Relaxed structures from a DFT study of interstitial W inside the layer in free-standing monolayer WSe2 (2H) under 2% biaxial tension

They can include metastable forms and reference structures, such as a clean host or a free molecule. Learned potentials proposed many of the starting structures, and made any amorphous part.

A slab (Se72W37, charge +1, net moment 1 μB), relaxed in rev-vdW-DF2:
109
Lattice="20.2228 0 0 -10.1114 17.5135 0 0 0 19" pbc="T T F"
Se -4.847 16.428 7.739
Se 4.846 16.428 7.739
Se 6.73 1.94 7.847
Se 13.493 1.94 7.848
Se 10.111 1.951 7.837
Se 0 2.211 7.798
Se 5.048 4.854 7.848
Se 8.424 4.862 7.845
Se 11.798 4.862 7.845
Se 15.175 4.854 7.848
Se -1.696 5.109 7.75
Se 1.695 5.109 7.75
Se -3.401 7.847 7.839
Se 3.401 7.847 7.839
Se 6.751 7.78 7.837
Se 10.111 7.779 7.839
Se 13.472 7.78 7.837
Se 0 7.901 7.829
Se -5.056 10.702 7.831
Se -1.68 10.721 7.828
Se 1.68 10.721 7.828
Se 5.056 10.702 7.831
Se 8.428 10.697 7.844
Se 11.795 10.697 7.844
Se -6.671 13.583 7.839
Se -3.312 13.57 7.828
Se 0 13.61 7.827
Se 3.312 13.57 7.828
Se 6.672 13.583 7.839
Se 10.112 13.632 7.849
Se -8.255 16.452 7.834
Se -1.64 16.525 7.836
Se 1.64 16.525 7.836
Se 8.255 16.453 7.834
Se 3.269 1.879 7.918
Se 16.953 1.878 7.919
W 10.111 0.004 9.5
W 1.364 0.78 9.5
W 18.858 0.78 9.5
W 5.037 2.903 9.5
W 8.425 2.912 9.5
W 11.798 2.912 9.5
W 15.185 2.903 9.5
W -1.651 3.355 9.5
W 1.651 3.355 9.5
W 6.735 5.837 9.5
W 10.111 5.836 9.5
W 13.488 5.837 9.5
W -3.38 5.909 9.5
W 3.38 5.909 9.5
W 0 5.987 9.5
W 8.429 8.749 9.5
W 11.794 8.749 9.5
W -1.697 8.809 9.5
W 1.697 8.809 9.5
W 5.082 8.779 9.5
W 15.141 8.779 9.5
W -6.723 11.657 9.5
W -3.357 11.654 9.5
W 0 11.682 9.5
W 3.357 11.653 9.5
W 6.723 11.657 9.5
W 10.112 11.679 9.5
W -8.36 14.512 9.5
W 8.36 14.512 9.5
W -4.949 14.556 9.5
W -1.659 14.571 9.5
W 1.659 14.571 9.5
W 4.949 14.556 9.5
W -6.393 17.23 9.5
W 6.393 17.229 9.5
W -3.317 17.481 9.5
W 3.317 17.481 9.5
Se 3.269 1.879 11.082
Se 16.953 1.879 11.082
Se 6.73 1.94 11.152
Se 13.493 1.94 11.153
Se 10.111 1.951 11.163
Se 0 2.211 11.202
Se 5.048 4.854 11.151
Se 8.424 4.862 11.154
Se 11.798 4.862 11.155
Se 15.174 4.854 11.152
Se 1.696 5.109 11.25
Se -3.401 7.847 11.161
Se 3.401 7.847 11.161
Se 6.751 7.779 11.162
Se 10.111 7.779 11.161
Se 13.472 7.78 11.163
Se 0 7.901 11.171
Se -5.056 10.702 11.169
Se -1.68 10.721 11.172
Se 1.68 10.721 11.172
Se 5.056 10.702 11.169
Se 8.428 10.697 11.156
Se 11.795 10.697 11.156
Se -6.671 13.583 11.161
Se -3.312 13.57 11.172
Se 0 13.61 11.173
Se 3.312 13.57 11.172
Se 6.672 13.583 11.161
Se 10.112 13.632 11.151
Se -8.255 16.452 11.166
Se -1.64 16.525 11.163
Se 1.64 16.525 11.164
Se 8.255 16.453 11.166
Se -1.696 5.109 11.25
Se -4.846 16.428 11.261
Se 4.846 16.428 11.261

A slab (Se72W37), relaxed in rev-vdW-DF2:
109
Lattice="20.2228 0 0 -10.1114 17.5135 0 0 0 19" pbc="T T F"
Se -4.87 16.426 7.743
Se 4.871 16.426 7.743
Se 6.722 1.938 7.85
Se 10.111 1.947 7.839
Se 13.501 1.938 7.85
Se 0 2.263 7.806
Se 5.044 4.857 7.849
Se 8.422 4.856 7.847
Se 11.8 4.856 7.847
Se 15.178 4.857 7.849
Se -1.698 5.125 7.752
Se 1.698 5.125 7.752
Se 6.747 7.776 7.84
Se 10.111 7.77 7.839
Se 13.475 7.776 7.84
Se -3.401 7.858 7.838
Se 0 7.912 7.829
Se 3.401 7.857 7.838
Se -5.055 10.706 7.829
Se -1.681 10.729 7.829
Se 1.681 10.729 7.829
Se 5.055 10.706 7.829
Se 8.421 10.682 7.846
Se 11.802 10.682 7.846
Se -6.696 13.586 7.843
Se -3.322 13.575 7.83
Se 0 13.615 7.828
Se 3.323 13.575 7.83
Se 6.696 13.586 7.843
Se 10.112 13.576 7.833
Se -1.648 16.525 7.84
Se 1.649 16.525 7.84
Se 3.269 1.877 7.917
Se 16.953 1.877 7.917
Se -8.323 16.455 7.853
Se 8.324 16.455 7.852
W 10.112 0.001 9.5
W 1.342 0.797 9.5
W 18.881 0.797 9.5
W 5.03 2.905 9.5
W 8.422 2.906 9.5
W 11.8 2.906 9.5
W 15.192 2.906 9.5
W -1.671 3.369 9.5
W 1.671 3.369 9.5
W 6.732 5.833 9.5
W 10.111 5.83 9.5
W 13.491 5.834 9.5
W -3.382 5.924 9.5
W 3.382 5.924 9.5
W 0 6.001 9.5
W 8.429 8.737 9.5
W 11.794 8.737 9.5
W -1.697 8.818 9.5
W 1.697 8.818 9.5
W 5.079 8.785 9.5
W 15.144 8.785 9.5
W -6.717 11.654 9.5
W -3.36 11.657 9.5
W 0 11.688 9.5
W 3.36 11.657 9.5
W 6.717 11.654 9.5
W 10.112 11.651 9.5
W 8.415 14.485 9.5
W 11.809 14.485 9.5
W -4.964 14.556 9.5
W -1.664 14.571 9.5
W 1.664 14.571 9.5
W 4.964 14.556 9.5
W -6.425 17.222 9.5
W 6.425 17.222 9.5
W -3.331 17.478 9.5
W 3.331 17.478 9.5
Se 3.269 1.877 11.083
Se 16.953 1.877 11.083
Se -8.323 16.455 11.148
Se 8.323 16.455 11.148
Se 6.722 1.938 11.15
Se 10.111 1.947 11.161
Se 13.501 1.938 11.15
Se 0 2.263 11.195
Se 5.044 4.857 11.151
Se 8.422 4.856 11.153
Se 11.8 4.856 11.153
Se 15.178 4.857 11.151
Se -1.698 5.125 11.248
Se 1.698 5.125 11.248
Se 6.747 7.776 11.16
Se 10.111 7.77 11.161
Se 13.475 7.776 11.16
Se -3.401 7.858 11.162
Se 0 7.912 11.17
Se 3.401 7.857 11.162
Se -5.055 10.706 11.171
Se -1.681 10.729 11.171
Se 1.681 10.729 11.171
Se 5.055 10.706 11.171
Se 8.421 10.682 11.154
Se 11.802 10.682 11.154
Se -6.696 13.586 11.157
Se -3.322 13.575 11.17
Se 0 13.615 11.172
Se 3.323 13.575 11.17
Se 6.696 13.586 11.156
Se 10.112 13.576 11.167
Se -1.648 16.525 11.16
Se 1.649 16.525 11.16
Se -4.87 16.426 11.257
Se 4.871 16.426 11.257

A slab (Se72W37, charge -1, net moment 1 μB), relaxed in rev-vdW-DF2:
109
Lattice="20.2228 0 0 -10.1114 17.5135 0 0 0 19" pbc="T T F"
Se -1.701 5.131 7.749
Se 1.7 5.131 7.749
Se -4.865 16.423 7.742
Se 4.864 16.423 7.742
Se 6.717 1.933 7.85
Se 10.11 1.947 7.841
Se 13.504 1.933 7.85
Se -0.001 2.262 7.814
Se 8.417 4.854 7.849
Se 11.805 4.854 7.849
Se 6.743 7.774 7.841
Se 10.111 7.767 7.842
Se 13.479 7.774 7.841
Se -3.395 7.87 7.833
Se -0.001 7.913 7.839
Se 3.393 7.87 7.833
Se -5.051 10.705 7.83
Se -1.678 10.737 7.825
Se 1.677 10.737 7.825
Se 5.05 10.705 7.83
Se 8.418 10.682 7.848
Se 11.804 10.682 7.848
Se -6.685 13.579 7.836
Se -3.32 13.576 7.832
Se 0 13.618 7.827
Se 3.319 13.576 7.832
Se 6.684 13.579 7.836
Se 10.111 13.581 7.843
Se -1.646 16.523 7.837
Se 1.645 16.524 7.837
Se 3.264 1.867 7.917
Se 16.956 1.867 7.917
Se 5.029 4.857 7.856
Se 15.193 4.858 7.856
Se -8.316 16.444 7.864
Se 8.315 16.444 7.864
W 10.111 -0.001 9.5
W 1.34 0.799 9.5
W 18.88 0.8 9.5
W 5.022 2.894 9.5
W 8.417 2.903 9.5
W 11.803 2.903 9.5
W 15.199 2.894 9.5
W -1.683 3.373 9.5
W 1.681 3.372 9.5
W 6.726 5.833 9.5
W 10.111 5.826 9.5
W 13.495 5.833 9.5
W 3.362 5.95 9.5
W -3.363 5.951 9.5
W 0 5.991 9.5
W 8.425 8.736 9.5
W 11.796 8.736 9.5
W -5.074 8.785 9.5
W -1.701 8.834 9.5
W 1.7 8.833 9.5
W 5.072 8.785 9.5
W 10.111 11.65 9.5
W -6.711 11.655 9.5
W -3.355 11.658 9.5
W 0 11.693 9.5
W 3.354 11.658 9.5
W 6.709 11.655 9.5
W 8.387 14.473 9.5
W 11.835 14.473 9.5
W -4.964 14.553 9.5
W -1.661 14.573 9.5
W 1.66 14.573 9.5
W 4.963 14.553 9.5
W -6.418 17.226 9.5
W 6.416 17.225 9.5
W -3.326 17.467 9.5
W 3.326 17.467 9.5
Se 3.264 1.867 11.083
Se 16.956 1.867 11.083
Se 5.029 4.857 11.144
Se 15.193 4.857 11.144
Se -8.316 16.444 11.136
Se 8.315 16.444 11.136
Se 6.717 1.933 11.15
Se 10.11 1.947 11.159
Se 13.504 1.933 11.15
Se -0.001 2.262 11.186
Se 8.417 4.854 11.151
Se 11.805 4.854 11.151
Se 6.743 7.774 11.159
Se 10.111 7.767 11.158
Se 13.479 7.774 11.159
Se -3.395 7.87 11.167
Se -0.001 7.913 11.161
Se 3.393 7.87 11.167
Se -5.051 10.706 11.17
Se -1.678 10.737 11.175
Se 1.677 10.737 11.175
Se 5.05 10.705 11.17
Se 8.418 10.682 11.152
Se 11.804 10.682 11.152
Se -6.685 13.579 11.163
Se -3.32 13.576 11.168
Se -0.001 13.618 11.173
Se 3.319 13.576 11.168
Se 6.684 13.579 11.164
Se 10.111 13.581 11.157
Se -1.646 16.523 11.163
Se 1.645 16.524 11.163
Se -1.701 5.131 11.252
Se 1.7 5.131 11.251
Se -4.865 16.423 11.257
Se 4.864 16.423 11.258

A slab (Se72W37, charge -2, net moment 2 μB), relaxed in r2SCAN+rVV10:
109
Lattice="20.191 0 0 -10.0955 17.4859 0 0 0 19" pbc="T T F"
Se 0.001 2.268 7.831
Se -1.69 5.139 7.762
Se 1.691 5.139 7.762
Se -3.39 7.869 7.847
Se 3.391 7.869 7.847
Se -5.048 10.692 7.847
Se -1.677 10.728 7.841
Se 1.678 10.728 7.842
Se 5.048 10.692 7.847
Se 0 13.595 7.841
Se -4.865 16.389 7.757
Se 4.865 16.389 7.757
Se 3.247 1.868 7.929
Se 6.703 1.911 7.873
Se 10.096 1.937 7.858
Se 13.489 1.912 7.872
Se 16.945 1.869 7.929
Se 8.4 4.836 7.867
Se 11.792 4.836 7.867
Se 5.009 4.852 7.881
Se 15.183 4.851 7.88
Se 10.096 7.747 7.86
Se 6.733 7.759 7.858
Se 13.458 7.759 7.858
Se 0 7.917 7.856
Se 8.408 10.662 7.864
Se 11.784 10.662 7.864
Se -6.683 13.557 7.851
Se -3.318 13.557 7.851
Se 3.319 13.557 7.851
Se 6.683 13.557 7.851
Se 10.096 13.557 7.856
Se -8.306 16.424 7.888
Se 8.306 16.425 7.888
Se -1.642 16.49 7.852
Se 1.642 16.49 7.852
W 1.345 0.82 9.5
W 18.846 0.82 9.5
W 5.014 2.885 9.5
W 8.403 2.887 9.5
W 11.789 2.887 9.5
W 15.178 2.884 9.5
W -1.668 3.392 9.5
W 1.669 3.392 9.5
W 6.714 5.821 9.5
W 10.096 5.805 9.5
W 13.478 5.821 9.499
W -3.335 5.959 9.499
W 0.001 5.997 9.5
W 3.336 5.959 9.5
W 8.413 8.72 9.5
W 11.779 8.72 9.5
W -5.067 8.776 9.499
W -1.703 8.831 9.499
W 1.704 8.832 9.5
W 5.068 8.776 9.5
W -6.706 11.638 9.5
W -3.353 11.643 9.5
W 3.354 11.643 9.5
W 6.706 11.638 9.5
W 10.096 11.63 9.5
W 0 11.68 9.5
W 8.382 14.446 9.5
W 11.81 14.446 9.5
W -4.966 14.53 9.5
W -1.653 14.548 9.5
W 1.653 14.548 9.5
W 4.966 14.53 9.5
W -6.404 17.203 9.5
W 6.404 17.203 9.5
W -3.326 17.407 9.5
W 3.327 17.408 9.5
W 0 17.477 9.5
Se 3.247 1.869 11.071
Se 6.703 1.911 11.128
Se 10.096 1.937 11.141
Se 13.489 1.912 11.127
Se 16.945 1.869 11.071
Se 8.4 4.836 11.133
Se 11.792 4.836 11.132
Se 5.009 4.852 11.119
Se 15.183 4.852 11.119
Se 10.096 7.747 11.139
Se 6.733 7.759 11.142
Se 13.458 7.759 11.141
Se 0 7.917 11.143
Se 8.408 10.662 11.136
Se 11.784 10.662 11.136
Se -6.683 13.557 11.148
Se -3.318 13.557 11.149
Se 3.319 13.557 11.149
Se 6.683 13.557 11.148
Se 10.095 13.557 11.143
Se -8.306 16.424 11.112
Se 8.306 16.424 11.112
Se -1.641 16.49 11.147
Se 1.643 16.49 11.147
Se 0 2.268 11.169
Se -1.69 5.14 11.237
Se 1.691 5.14 11.237
Se -3.39 7.869 11.152
Se 3.39 7.869 11.153
Se -5.048 10.692 11.152
Se -1.677 10.728 11.158
Se 1.678 10.728 11.158
Se 5.048 10.692 11.152
Se 0 13.595 11.158
Se -4.865 16.389 11.243
Se 4.865 16.389 11.243

A slab (Se72W37, charge -2, net moment 2 μB), relaxed in rev-vdW-DF2:
109
Lattice="20.2228 0 0 -10.1114 17.5135 0 0 0 19" pbc="T T F"
Se -1.694 5.145 7.742
Se 1.695 5.146 7.742
Se -4.871 16.414 7.739
Se 4.871 16.414 7.738
Se 10.111 1.941 7.843
Se 0 2.274 7.82
Se 6.742 7.771 7.843
Se 10.111 7.761 7.845
Se 13.48 7.771 7.842
Se -3.395 7.879 7.831
Se 0 7.924 7.843
Se 3.395 7.879 7.832
Se -5.054 10.708 7.832
Se -1.679 10.743 7.824
Se 1.679 10.743 7.825
Se 5.054 10.708 7.832
Se 8.42 10.679 7.848
Se 11.803 10.679 7.848
Se -6.689 13.578 7.834
Se -3.322 13.577 7.835
Se 0 13.616 7.825
Se 3.321 13.577 7.834
Se 6.688 13.578 7.834
Se 10.111 13.576 7.843
Se -1.646 16.517 7.839
Se 1.646 16.517 7.838
Se 3.253 1.869 7.919
Se 6.713 1.917 7.856
Se 13.51 1.917 7.856
Se 16.97 1.869 7.919
Se 8.413 4.845 7.852
Se 11.81 4.845 7.852
Se 5.018 4.858 7.865
Se 15.205 4.858 7.865
Se -8.321 16.445 7.875
Se 8.321 16.446 7.875
W 1.343 0.815 9.5
W 18.88 0.815 9.5
W 5.02 2.889 9.5
W 8.415 2.893 9.5
W 11.808 2.892 9.5
W 15.203 2.889 9.5
W -1.676 3.398 9.5
W 1.676 3.398 9.5
W 6.724 5.831 9.5
W 10.111 5.816 9.5
W 13.499 5.831 9.5
W -3.344 5.964 9.5
W 0 5.997 9.5
W 3.344 5.964 9.5
W 8.425 8.734 9.5
W 11.798 8.734 9.5
W -5.074 8.788 9.499
W -1.707 8.844 9.499
W 1.707 8.844 9.5
W 5.074 8.788 9.5
W 10.112 11.645 9.5
W -6.715 11.656 9.5
W -3.356 11.659 9.5
W 0 11.696 9.5
W 3.356 11.66 9.5
W 6.714 11.656 9.5
W 8.387 14.464 9.5
W 11.835 14.464 9.5
W -4.971 14.551 9.5
W -1.655 14.57 9.5
W 1.655 14.57 9.5
W 4.972 14.551 9.5
W -6.411 17.227 9.5
W 6.411 17.227 9.5
W -3.334 17.441 9.5
W 3.334 17.441 9.5
W 0 17.505 9.5
Se 3.253 1.869 11.081
Se 6.713 1.917 11.144
Se 13.51 1.917 11.144
Se 16.97 1.869 11.081
Se 8.413 4.845 11.148
Se 11.81 4.845 11.147
Se 5.018 4.858 11.135
Se 15.205 4.858 11.134
Se -8.322 16.446 11.126
Se 8.321 16.445 11.125
Se 10.112 1.941 11.157
Se 0 2.274 11.18
Se 6.743 7.771 11.157
Se 10.112 7.761 11.154
Se 13.48 7.771 11.157
Se -3.395 7.879 11.168
Se 0 7.925 11.156
Se 3.395 7.879 11.168
Se -5.054 10.708 11.167
Se -1.679 10.743 11.175
Se 1.679 10.743 11.175
Se 5.054 10.708 11.168
Se 8.42 10.679 11.151
Se 11.803 10.679 11.151
Se -6.688 13.577 11.166
Se -3.321 13.577 11.165
Se 0 13.615 11.175
Se 3.321 13.577 11.165
Se 6.688 13.578 11.166
Se 10.111 13.576 11.157
Se -1.646 16.517 11.161
Se 1.646 16.517 11.161
Se -1.694 5.146 11.257
Se 1.694 5.146 11.258
Se -4.871 16.414 11.262
Se 4.871 16.414 11.261
